Relaxed crystal structures

Ba4LaS5 (I4/m), relaxed in r2SCAN+rVV10:
{"group": "I4/m", "cell": {"a": 9.901, "c": 6.268}, "sites": [["Ba", "8h", 0.1992, 0.4037, 0], ["La", "2a", 0, 0, 0], ["S", "2b", 0, 0, 0.5], ["S", "8h", 0.0948, 0.7179, 0]]}

Ba8As2S5 (I4/mmm), relaxed in r2SCAN+rVV10:
{"group": "I4/mmm", "cell": {"a": 9.156, "c": 13.063}, "sites": [["Ba", "8h", 0.26, 0.26, 0], ["Ba", "4e", 0, 0, 0.2629], ["Ba", "4d", 0, 0.5, 0.25], ["As", "4c", 0, 0.5, 0], ["S", "2b", 0, 0, 0.5], ["S", "8f", 0.25, 0.25, 0.25]]}

Ba7PoS6 (R-3), relaxed in r2SCAN+rVV10:
{"group": "R-3", "cell": {"a": 12.164, "c": 11.285}, "sites": [["Po", "3a", 0, 0, 0], ["Ba", "3b", 0, 0, 0.5], ["Ba", "18f", 0.2027, 0.2491, 0.1752], ["S", "18f", 0.3829, 0.4804, 0.3338]]}

Ba3PoS2 (P63/mmc), relaxed in r2SCAN+rVV10:
{"group": "P6_3/mmc", "cell": {"a": 4.666, "c": 23.357}, "sites": [["Ba", "2a", 0, 0, 0], ["Ba", "4f", "2/3", "1/3", 0.153], ["S", "4f", "1/3", "2/3", 0.0767], ["Po", "2b", 0, 0, 0.25]]}

Ba4PoS3 (C2/m), relaxed in r2SCAN+rVV10:
{"group": "C2/m", "cell": {"a": 15.405, "b": 4.646, "c": 8.092, "beta": 100.04}, "sites": [["Po", "2a", 0, 0, 0], ["Ba", "4i", 0.3622, 0, 0.138], ["Ba", "4i", 0.1262, 0, 0.3931], ["S", "4i", 0.7452, 0, 0.2533], ["S", "2d", 0, 0.5, 0.5]]}

Ba4PoS3 (C2/m), relaxed in r2SCANh:
{"group": "C2/m", "cell": {"a": 15.481, "b": 4.668, "c": 8.138, "beta": 100.05}, "sites": [["Po", "2a", 0, 0, 0], ["Ba", "4i", 0.3624, 0, 0.138], ["Ba", "4i", 0.1261, 0, 0.3927], ["S", "4i", 0.746, 0, 0.2538], ["S", "2d", 0, 0.5, 0.5]]}

Ba2ScS3 (C2/m), relaxed in r2SCAN+rVV10:
{"group": "C2/m", "cell": {"a": 7.205, "b": 12.447, "c": 7.431, "beta": 109.09}, "sites": [["Sc", "4g", 0.5, 0.1676, 0], ["Ba", "2a", 0, 0, 0], ["Ba", "2d", 0.5, 0, 0.5], ["Ba", "4h", 0.5, 0.3426, 0.5], ["S", "8j", 0.7448, 0.1841, 0.7872], ["S", "4i", 0.7007, 0, 0.2042]]}
